Relaxed surfaces of Sc2NiAs (P21/m)

Miller indices refer to the conventional cell with roughly a = 5.3 Å, b = 3.8 Å, c = 7.4 Å, beta = 109.8°. A slab's termination, or an adsorbate's site, needn't be the most stable one. Unless it was free, the lattice is the bulk crystal's, which may come from another functional.

A (10-1) slab (6 As, 6 Ni and 12 Sc atoms), relaxed in PBEsol:
24
Lattice="3.7938 0 0 0 7.3147 0 0 0 27.6834" pbc="T T F"
Sc 2.845 2.54 7.581
Sc 2.845 6.545 7.579
As 0.948 4.556 7.943
Ni 0.948 0.889 8.31
Ni 2.845 4.542 9.505
As 2.845 0.892 9.771
Sc 0.948 2.872 10.256
Sc 0.948 6.208 10.294
Sc 2.845 4.594 12.397
Sc 2.845 0.687 12.478
As 0.948 2.645 13.021
Ni 0.948 6.28 13.107
Ni 2.845 2.632 14.577
As 2.845 6.267 14.662
Sc 0.948 0.911 15.206
Sc 0.948 4.318 15.287
Sc 2.845 2.705 17.389
Sc 2.845 6.041 17.428
As 0.948 0.705 17.912
Ni 0.948 4.37 18.178
Ni 2.845 0.709 19.373
As 2.845 4.357 19.74
Sc 0.948 2.367 20.105
Sc 0.948 6.372 20.102

A (001) slab (4 As, 4 Ni and 8 Sc atoms), relaxed in PBEsol:
16
Lattice="3.7938 0 0 0 5.3084 0 0 0 27.3435" pbc="T T F"
Sc 2.845 0.061 7.677
As 2.845 2.703 8.207
Ni 0.948 1.264 8.711
Sc 0.948 3.972 9.866
Sc 2.845 1.249 10.654
Ni 2.845 3.998 11.683
As 0.948 2.526 12.233
Sc 0.948 5.21 13.071
Sc 2.845 2.724 14.273
As 2.845 0.099 15.111
Ni 0.948 3.937 15.661
Sc 0.948 1.377 16.69
Sc 2.845 3.963 17.477
Ni 2.845 1.362 18.633
As 0.948 5.232 19.137
Sc 0.948 2.565 19.666

A (012) slab (10 As, 10 Ni and 20 Sc atoms), relaxed in PBEsol:
40
Lattice="5.3084 0 0 -2.6825 10.2068 0 0 0 25.9399" pbc="T T F"
As 2.594 6.217 7.436
Ni 1.307 1.109 7.674
Sc 1.297 3.76 7.691
Sc 2.759 8.896 7.824
Sc -0.043 6.674 8.143
As 0.113 9.436 8.14
Sc 4.05 1.789 8.307
Ni 4.022 4.415 8.298
As 2.54 3.444 10.047
Ni -1.344 8.526 9.964
Sc 1.283 0.963 10.087
Sc 2.715 6.205 10.24
Sc -0.096 4.005 10.602
Sc 1.36 9.249 10.74
Ni 3.999 1.668 10.88
As 0.08 6.76 10.868
Ni -1.381 5.719 12.531
As 2.564 0.619 12.552
Sc -1.426 8.354 12.623
Sc 2.704 3.395 12.784
Sc -0.078 1.172 13.156
Sc 1.369 6.419 13.317
As 0.062 3.947 13.387
Ni 1.325 9.055 13.409
Ni 3.936 2.898 15.06
As -0.137 8.013 15.072
Sc -1.416 5.524 15.2
Sc 2.722 0.562 15.338
Sc 2.537 8.568 15.7
As 0.086 1.122 15.893
Sc 1.343 3.603 15.853
Ni 1.288 6.248 15.976
Ni 3.912 0.152 17.642
Sc 3.885 2.777 17.633
As -0.169 5.337 17.8
Sc -0.014 8.1 17.797
Sc 2.493 5.877 18.116
Sc 1.328 0.807 18.249
Ni 1.319 3.457 18.266
As 2.658 8.556 18.504

A (111) slab (10 As, 10 Ni and 20 Sc atoms), relaxed in PBEsol:
40
Lattice="6.5247 0 0 0.0235 8.2581 0 0 0 26.0054" pbc="T T F"
As 4.954 7.89 7.432
Ni 1.676 3.752 7.676
Sc 3.72 5.428 7.671
Sc 0.545 1.306 7.78
Sc 3.727 2.037 8.146
As 5.832 3.812 8.169
Ni 2.662 7.894 8.309
Sc 0.548 6.312 8.368
Ni 5.994 2.065 9.948
Sc 1.568 3.653 10.089
As 2.808 6.126 10.06
Sc 4.949 7.906 10.253
Sc 1.594 0.348 10.598
Sc 4.969 4.594 10.818
As 3.728 2.117 10.893
Ni 0.524 6.194 10.919
Ni 3.806 0.326 12.542
Sc 5.909 1.913 12.616
As 0.607 4.417 12.6
Sc 2.772 6.171 12.807
Sc 5.913 6.872 13.199
As 1.529 0.368 13.406
Sc 2.752 2.872 13.39
Ni 4.855 4.459 13.463
As 4.933 2.668 15.112
Ni 1.636 6.849 15.087
Sc 3.692 0.191 15.187
Sc 0.543 4.437 15.408
Sc 3.735 5.137 15.753
Sc 0.568 1.132 15.916
As 5.877 6.917 15.945
Ni 2.667 2.72 16.058
Sc 1.612 6.731 17.638
Ni 6.023 5.149 17.697
As 2.83 0.973 17.836
Sc 4.934 2.748 17.859
Sc 1.591 3.479 18.225
Ni 0.461 1.033 18.33
Sc 4.965 7.615 18.334
As 3.731 5.153 18.574
